Relaxed structures from a DFT study of these cases:
- H2 adsorbed on a full inhibitor layer of HCOOH (bound by HCOOH + NH2* → CHO2* + NH3; 4.3 per nm²) on amorphous Si3N4 with 4.3 NH2 and 4.3 NH per nm²
- the reaction CHO2* + H2 → HCOOH + H* at a full inhibitor layer of HCOOH (bound by HCOOH + NH2* → CHO2* + NH3; 4.3 per nm²) on amorphous Si3N4 with 4.3 NH2 and 4.3 NH per nm²

They can include metastable forms and reference structures, such as a clean host or a free molecule. Learned potentials proposed many of the starting structures, and made any amorphous part.

A slab (C5H23N41O10Si31), relaxed in r2SCAN+rVV10 with the first 39 atoms held:
110
Lattice="10.7284 0 0 0.5929 10.8538 0 0 0 27.5" pbc="T T F"
H 2.188 4.547 6
H 5.754 2.33 6.18
H 10.494 4.261 6.169
H 3.997 7.335 6.398
H 6.981 8.052 6.417
H 3.483 2.948 6.589
H 6.258 10.457 6.727
H 5.228 4.859 6.786
Si 1.007 4.577 6.898
H 1.956 8.568 7.009
H 10.335 1.802 7.178
N 3.734 6.919 7.282
Si 5.192 1.868 7.478
N 3.711 2.662 7.536
N 8.811 6.255 7.483
H 2.967 10.382 7.474
N 5.474 0.144 7.553
H 8.732 0.884 7.605
H 11.187 8.916 7.608
N 0.959 6.191 7.706
Si 7.428 7.49 7.714
N 8.138 0.096 7.828
Si 4.791 5.75 7.882
Si 2.231 7.385 7.867
N 10.335 8.554 8.019
N 1.193 3.546 8.275
Si 10.277 6.88 8.401
N 3.258 10.443 8.433
Si 10.619 2.415 8.501
N 6.178 6.616 8.522
Si 6.697 0.455 8.707
N 6.376 2.136 8.839
Si 2.889 3.427 8.774
Si 9.291 9.658 8.783
Si 8.696 4.95 8.914
N 7.897 8.588 8.904
N 9.094 3.269 8.985
N 3.942 4.813 9.137
N 2.371 7.853 9.543
Si 2.265 0.797 9.615
N 0.544 1.146 9.571
Si 3.48 9.263 9.639
Si 7.493 3.035 9.827
N 9.799 5.959 9.789
N 7.268 4.74 9.878
N 3.092 2.262 9.988
N 4.978 8.647 10.038
Si 6.638 8.914 10.038
Si 6.415 6.196 10.215
N 7.106 10.528 10.339
N 9.647 10.531 10.309
Si 3.925 5.093 10.828
N 3.415 10.565 10.811
Si 10.529 0.259 10.9
Si 1.953 7.077 11.11
N 7.046 7.579 11.082
N 5 6.295 11.231
N 2.29 5.343 11.268
N 7.779 2.472 11.452
Si 10.022 5.753 11.454
Si 8.429 10.332 11.503
Si 3.672 2.454 11.605
N 4.659 3.8 11.631
Si 4.686 7.941 11.644
N 0.958 9.676 11.617
N 10.508 4.113 11.834
N 11.096 7.057 11.759
N 4.75 1.258 12.18
N 3.021 7.998 12.152
N 10.482 1.358 12.281
Si 9.428 2.755 12.261
Si 1.443 4.235 12.321
Si 4.376 10.705 12.262
N 8.948 8.86 12.351
Si 6.449 1.741 12.493
N 2.215 2.7 12.533
N 8.684 5.991 12.496
Si 7.934 7.499 12.502
Si 10.627 8.574 12.45
H 4.894 4.111 12.572
N 5.27 9.273 12.623
N 7.401 0.393 12.883
Si 2.126 9.365 12.862
Si 1.297 1.397 13.198
H 8.724 5.445 13.349
N 2.935 10.84 13.316
H 5.473 9.127 13.604
H 7.803 10.694 13.708
O 6.24 2.783 13.802
O 9.022 3.171 13.819
O 1.378 4.912 13.877
O 7.014 7.546 13.927
N 0.845 8.825 13.883
O 3.604 5.2 14.137
C 2.475 5.26 14.553
O 0.753 1.78 14.731
H 0.871 8.209 14.681
H 8.925 1.365 14.786
C 5.744 2.268 14.949
C 8.855 2.448 14.946
C 7.663 7.485 15.102
O 5.63 1.089 15.157
O 8.859 7.44 15.213
H 2.215 5.623 15.557
C 1.5 2.247 15.747
O 2.668 2.508 15.684
H 5.471 3.06 15.653
H 6.959 7.486 15.944
O 8.637 2.97 15.998
H 0.877 2.369 16.644

A slab (C5H25N41O10Si31), relaxed in r2SCAN+rVV10 with the first 39 atoms held:
112
Lattice="10.7284 0 0 0.5929 10.8538 0 0 0 27.5" pbc="T T F"
H 2.188 4.547 6
H 5.754 2.33 6.18
H 10.494 4.261 6.169
H 3.997 7.335 6.398
H 6.981 8.052 6.417
H 3.483 2.948 6.589
H 6.258 10.457 6.727
H 5.228 4.859 6.786
Si 1.007 4.577 6.898
H 1.956 8.568 7.009
H 10.335 1.802 7.178
N 3.734 6.919 7.282
Si 5.192 1.868 7.478
N 3.711 2.662 7.536
N 8.811 6.255 7.483
H 2.967 10.382 7.474
N 5.474 0.144 7.553
H 8.732 0.884 7.605
H 11.187 8.916 7.608
N 0.959 6.191 7.706
Si 7.428 7.49 7.714
N 8.138 0.096 7.828
Si 4.791 5.75 7.882
Si 2.231 7.385 7.867
N 10.335 8.554 8.019
N 1.193 3.546 8.275
Si 10.277 6.88 8.401
N 3.258 10.443 8.433
Si 10.619 2.415 8.501
N 6.178 6.616 8.522
Si 6.697 0.455 8.707
N 6.376 2.136 8.839
Si 2.889 3.427 8.774
Si 9.291 9.658 8.783
Si 8.696 4.95 8.914
N 7.897 8.588 8.904
N 9.094 3.269 8.985
N 3.942 4.813 9.137
N 2.371 7.853 9.543
Si 2.265 0.798 9.615
N 0.544 1.146 9.571
Si 3.48 9.263 9.639
Si 7.493 3.035 9.827
N 9.799 5.959 9.789
N 7.268 4.74 9.879
N 3.092 2.263 9.988
N 4.978 8.647 10.037
Si 6.638 8.914 10.038
Si 6.415 6.196 10.215
N 7.107 10.528 10.339
N 9.648 10.529 10.31
Si 3.924 5.094 10.828
N 3.414 10.565 10.811
Si 10.53 0.257 10.901
Si 1.952 7.077 11.11
N 7.047 7.579 11.081
N 5 6.296 11.231
N 2.29 5.344 11.268
N 7.778 2.472 11.452
Si 10.021 5.754 11.455
Si 8.43 10.331 11.503
Si 3.672 2.455 11.606
N 4.657 3.802 11.633
Si 4.686 7.942 11.643
N 0.959 9.676 11.621
N 10.507 4.112 11.833
N 11.096 7.057 11.76
N 4.75 1.259 12.179
N 3.022 7.998 12.151
N 10.482 1.357 12.281
Si 9.428 2.754 12.261
Si 1.442 4.235 12.32
Si 4.376 10.705 12.26
N 8.948 8.86 12.353
Si 6.449 1.74 12.493
N 2.215 2.7 12.534
N 8.684 5.991 12.497
Si 7.933 7.499 12.503
Si 10.627 8.574 12.453
H 4.895 4.113 12.573
N 5.273 9.274 12.62
N 7.402 0.393 12.883
Si 2.127 9.364 12.866
Si 1.298 1.396 13.198
H 8.723 5.444 13.35
N 2.937 10.84 13.317
H 5.46 9.126 13.604
H 7.801 10.692 13.707
O 6.24 2.78 13.805
O 9.023 3.167 13.82
O 1.369 4.911 13.876
O 7.01 7.545 13.925
N 0.846 8.823 13.886
O 3.589 5.238 14.141
C 2.457 5.28 14.553
O 0.755 1.782 14.731
H 0.874 8.208 14.685
H 8.93 1.355 14.776
C 8.859 2.436 14.943
C 5.744 2.261 14.95
C 7.656 7.496 15.102
O 5.626 1.082 15.153
O 8.852 7.452 15.216
H 3.979 7.821 15.207
H 2.187 5.643 15.555
H 3.876 8.472 15.555
C 1.501 2.258 15.744
O 2.669 2.518 15.68
H 5.475 3.052 15.658
H 6.95 7.504 15.943
O 8.643 2.952 16
H 0.877 2.388 16.639

A slab (C5H25N41O10Si31), relaxed in r2SCAN+rVV10 with the first 39 atoms held:
112
Lattice="10.7284 0 0 0.5929 10.8538 0 0 0 27.5" pbc="T T F"
H 2.188 4.547 6
H 5.754 2.33 6.18
H 10.494 4.261 6.169
H 3.997 7.335 6.398
H 6.981 8.052 6.417
H 3.483 2.948 6.589
H 6.258 10.457 6.727
H 5.228 4.859 6.786
Si 1.007 4.577 6.898
H 1.956 8.568 7.009
H 10.335 1.802 7.178
N 3.734 6.919 7.282
Si 5.192 1.868 7.478
N 3.711 2.662 7.536
N 8.811 6.255 7.483
H 2.967 10.382 7.474
N 5.474 0.144 7.553
H 8.732 0.884 7.605
H 11.187 8.916 7.608
N 0.959 6.191 7.706
Si 7.428 7.49 7.714
N 8.138 0.096 7.828
Si 4.791 5.75 7.882
Si 2.231 7.385 7.867
N 10.335 8.554 8.019
N 1.193 3.546 8.275
Si 10.277 6.88 8.401
N 3.258 10.443 8.433
Si 10.619 2.415 8.501
N 6.178 6.616 8.522
Si 6.697 0.455 8.707
N 6.376 2.136 8.839
Si 2.889 3.427 8.774
Si 9.291 9.658 8.783
Si 8.696 4.95 8.914
N 7.897 8.588 8.904
N 9.094 3.269 8.985
N 3.942 4.813 9.137
N 2.371 7.853 9.543
Si 2.265 0.797 9.615
N 0.543 1.145 9.571
Si 3.48 9.263 9.639
Si 7.493 3.035 9.826
N 9.8 5.959 9.788
N 7.268 4.74 9.878
N 3.091 2.262 9.988
N 4.978 8.646 10.038
Si 6.638 8.915 10.039
Si 6.415 6.196 10.215
N 7.107 10.528 10.34
N 9.647 10.528 10.311
Si 3.925 5.093 10.828
N 3.414 10.564 10.812
Si 10.528 0.258 10.901
Si 1.953 7.076 11.11
N 7.047 7.579 11.082
N 5.001 6.295 11.231
N 2.291 5.343 11.267
N 7.779 2.472 11.45
Si 10.022 5.753 11.453
Si 8.429 10.33 11.505
Si 3.671 2.454 11.606
N 4.659 3.799 11.63
Si 4.686 7.941 11.645
N 0.957 9.676 11.621
N 10.51 4.113 11.832
N 11.096 7.057 11.759
N 4.749 1.258 12.182
N 3.021 7.997 12.152
N 10.481 1.358 12.281
Si 9.429 2.757 12.259
Si 1.444 4.236 12.321
Si 4.375 10.705 12.263
N 8.948 8.859 12.357
Si 6.449 1.741 12.492
N 2.215 2.7 12.535
N 8.682 5.987 12.491
Si 7.934 7.497 12.503
Si 10.627 8.573 12.451
H 4.897 4.111 12.57
N 5.27 9.272 12.623
N 7.4 0.393 12.884
Si 2.126 9.364 12.865
Si 1.296 1.397 13.199
H 8.73 5.447 13.348
N 2.935 10.839 13.317
H 5.479 9.127 13.604
H 7.822 10.702 13.719
O 6.242 2.788 13.797
O 9.025 3.177 13.817
O 1.378 4.919 13.874
O 7.014 7.542 13.928
N 0.845 8.82 13.886
O 3.604 5.208 14.131
C 2.475 5.275 14.545
O 0.749 1.779 14.731
H 0.879 8.193 14.676
H 8.93 1.362 14.765
C 5.745 2.284 14.948
C 8.858 2.442 14.936
C 7.661 7.437 15.101
O 5.631 1.107 15.167
O 8.855 7.351 15.209
H 2.214 5.653 15.544
H 5.472 3.083 15.645
O 2.65 2.531 15.694
C 1.485 2.258 15.75
H 6.959 7.444 15.944
H 8.92 10.051 15.908
O 8.638 2.953 15.995
H 8.408 10.527 16.166
H 0.855 2.377 16.642

A slab (C5H23N41O10Si31), relaxed in r2SCAN+rVV10 with the first 39 atoms held:
110
Lattice="10.7284 0 0 0.5929 10.8538 0 0 0 27.5" pbc="T T F"
H 2.188 4.547 6
H 5.754 2.33 6.18
H 10.494 4.261 6.169
H 3.997 7.335 6.398
H 6.981 8.052 6.417
H 3.483 2.948 6.589
H 6.258 10.457 6.727
H 5.228 4.859 6.786
Si 1.007 4.577 6.898
H 1.956 8.568 7.009
H 10.335 1.802 7.178
N 3.734 6.919 7.282
Si 5.192 1.868 7.478
N 3.711 2.662 7.536
N 8.811 6.255 7.483
H 2.967 10.382 7.474
N 5.474 0.144 7.553
H 8.732 0.884 7.605
H 11.187 8.916 7.608
N 0.959 6.191 7.706
Si 7.428 7.49 7.714
N 8.138 0.096 7.828
Si 4.791 5.75 7.882
Si 2.231 7.385 7.867
N 10.335 8.554 8.019
N 1.193 3.546 8.275
Si 10.277 6.88 8.401
N 3.258 10.443 8.433
Si 10.619 2.415 8.501
N 6.178 6.616 8.522
Si 6.697 0.455 8.707
N 6.376 2.136 8.839
Si 2.889 3.427 8.774
Si 9.291 9.658 8.783
Si 8.696 4.95 8.914
N 7.897 8.588 8.904
N 9.094 3.269 8.985
N 3.942 4.813 9.137
N 2.371 7.853 9.543
Si 2.263 0.798 9.614
N 0.541 1.145 9.569
Si 3.48 9.263 9.639
Si 7.493 3.033 9.83
N 9.799 5.959 9.789
N 7.27 4.74 9.885
N 3.088 2.262 9.988
N 4.978 8.65 10.042
Si 6.639 8.916 10.038
Si 6.414 6.196 10.213
N 7.107 10.528 10.34
N 9.645 10.525 10.314
Si 3.926 5.092 10.828
N 3.41 10.565 10.811
Si 10.526 0.26 10.899
Si 1.959 7.073 11.107
N 7.042 7.579 11.08
N 5 6.295 11.23
N 2.292 5.34 11.269
N 7.782 2.466 11.452
Si 10.028 5.753 11.455
Si 8.426 10.333 11.513
Si 3.674 2.453 11.605
N 4.659 3.799 11.627
Si 4.692 7.941 11.646
N 0.957 9.679 11.617
N 11.103 7.057 11.748
N 10.509 4.109 11.827
N 4.751 1.258 12.176
N 3.025 7.997 12.151
N 10.483 1.357 12.279
Si 9.428 2.75 12.258
Si 1.442 4.231 12.32
Si 4.375 10.709 12.257
Si 10.63 8.57 12.436
N 8.95 8.849 12.352
Si 6.453 1.729 12.503
N 2.216 2.697 12.536
N 8.719 6.019 12.522
Si 7.922 7.501 12.507
H 4.91 4.106 12.564
N 5.272 9.276 12.626
N 7.396 0.38 12.897
Si 2.128 9.364 12.856
Si 1.296 1.395 13.199
H 8.61 5.375 13.295
N 2.935 10.837 13.316
H 5.435 9.176 13.62
H 7.815 10.657 13.719
O 6.252 2.803 13.785
O 9.03 3.185 13.812
O 1.372 4.9 13.88
O 7.01 7.403 13.917
N 0.849 8.805 13.877
O 3.597 5.184 14.151
C 2.469 5.219 14.571
H 0.925 8.156 14.645
O 0.74 1.762 14.731
H 8.858 1.405 14.821
C 5.689 2.331 14.925
C 8.851 2.493 14.958
O 5.491 1.167 15.135
C 7.087 8.109 15.053
O 7.546 9.213 15.16
H 5.453 3.15 15.613
H 2.207 5.53 15.592
O 2.613 2.559 15.711
C 1.46 2.239 15.762
H 6.641 7.547 15.885
O 8.69 3.053 16.002
H 0.829 2.308 16.658

A slab (C4H23N41O8Si31), relaxed in r2SCAN+rVV10 with the first 39 atoms held:
107
Lattice="10.7284 0 0 0.5929 10.8538 0 0 0 27.5" pbc="T T F"
H 2.188 4.547 6
H 5.754 2.33 6.18
H 10.494 4.261 6.169
H 3.997 7.335 6.398
H 6.981 8.052 6.417
H 3.483 2.948 6.589
H 6.258 10.457 6.727
H 5.228 4.859 6.786
Si 1.007 4.577 6.898
H 1.956 8.568 7.009
H 10.335 1.802 7.178
N 3.734 6.919 7.282
Si 5.192 1.868 7.478
N 3.711 2.662 7.536
N 8.811 6.255 7.483
H 2.967 10.382 7.474
N 5.474 0.144 7.553
H 8.732 0.884 7.605
H 11.187 8.916 7.608
N 0.959 6.191 7.706
Si 7.428 7.49 7.714
N 8.138 0.096 7.828
Si 4.791 5.75 7.882
Si 2.231 7.385 7.867
N 10.335 8.554 8.019
N 1.193 3.546 8.275
Si 10.277 6.88 8.401
N 3.258 10.443 8.433
Si 10.619 2.415 8.501
N 6.178 6.616 8.522
Si 6.697 0.455 8.707
N 6.376 2.136 8.839
Si 2.889 3.427 8.774
Si 9.291 9.658 8.783
Si 8.696 4.95 8.914
N 7.897 8.588 8.904
N 9.094 3.269 8.985
N 3.942 4.813 9.137
N 2.371 7.853 9.543
Si 2.264 0.796 9.615
N 0.542 1.146 9.571
Si 3.479 9.263 9.64
Si 7.492 3.036 9.827
N 9.794 5.961 9.794
N 7.27 4.74 9.883
N 3.091 2.26 9.987
N 4.978 8.651 10.044
Si 6.641 8.911 10.038
Si 6.42 6.2 10.214
N 7.104 10.527 10.341
N 9.643 10.53 10.311
Si 3.926 5.091 10.829
N 3.412 10.563 10.813
Si 10.524 0.263 10.899
Si 1.953 7.073 11.106
N 7.056 7.577 11.067
N 5.004 6.292 11.234
N 2.29 5.341 11.266
N 7.776 2.474 11.452
Si 10.006 5.766 11.468
Si 8.426 10.329 11.509
Si 3.668 2.452 11.605
N 4.658 3.795 11.63
Si 4.689 7.938 11.643
N 0.953 9.681 11.618
N 11.096 7.06 11.75
N 10.496 4.12 11.84
N 3.021 7.996 12.15
N 4.745 1.255 12.182
N 10.478 1.36 12.28
Si 9.423 2.755 12.262
Si 1.435 4.237 12.318
Si 4.375 10.7 12.264
Si 10.619 8.573 12.436
N 8.942 8.862 12.361
Si 6.445 1.743 12.493
N 2.208 2.7 12.531
Si 7.879 7.517 12.545
H 4.892 4.106 12.571
N 8.704 6.036 12.551
N 5.273 9.263 12.641
N 7.396 0.397 12.886
Si 2.122 9.362 12.856
Si 1.294 1.395 13.196
H 8.624 5.396 13.332
N 2.932 10.835 13.316
H 5.418 9.127 13.636
H 7.789 10.694 13.707
O 6.237 2.793 13.796
O 9.017 3.167 13.821
H 7.045 7.58 13.767
O 1.382 4.914 13.877
N 0.843 8.806 13.878
O 3.612 5.185 14.119
C 2.488 5.246 14.546
H 0.923 8.146 14.637
O 0.75 1.775 14.731
H 8.915 1.357 14.78
C 5.738 2.285 14.946
C 8.859 2.44 14.948
O 5.615 1.108 15.155
H 5.474 3.082 15.648
H 2.242 5.597 15.558
C 1.497 2.243 15.747
O 2.663 2.512 15.68
O 8.664 2.96 16.006
H 0.877 2.357 16.646
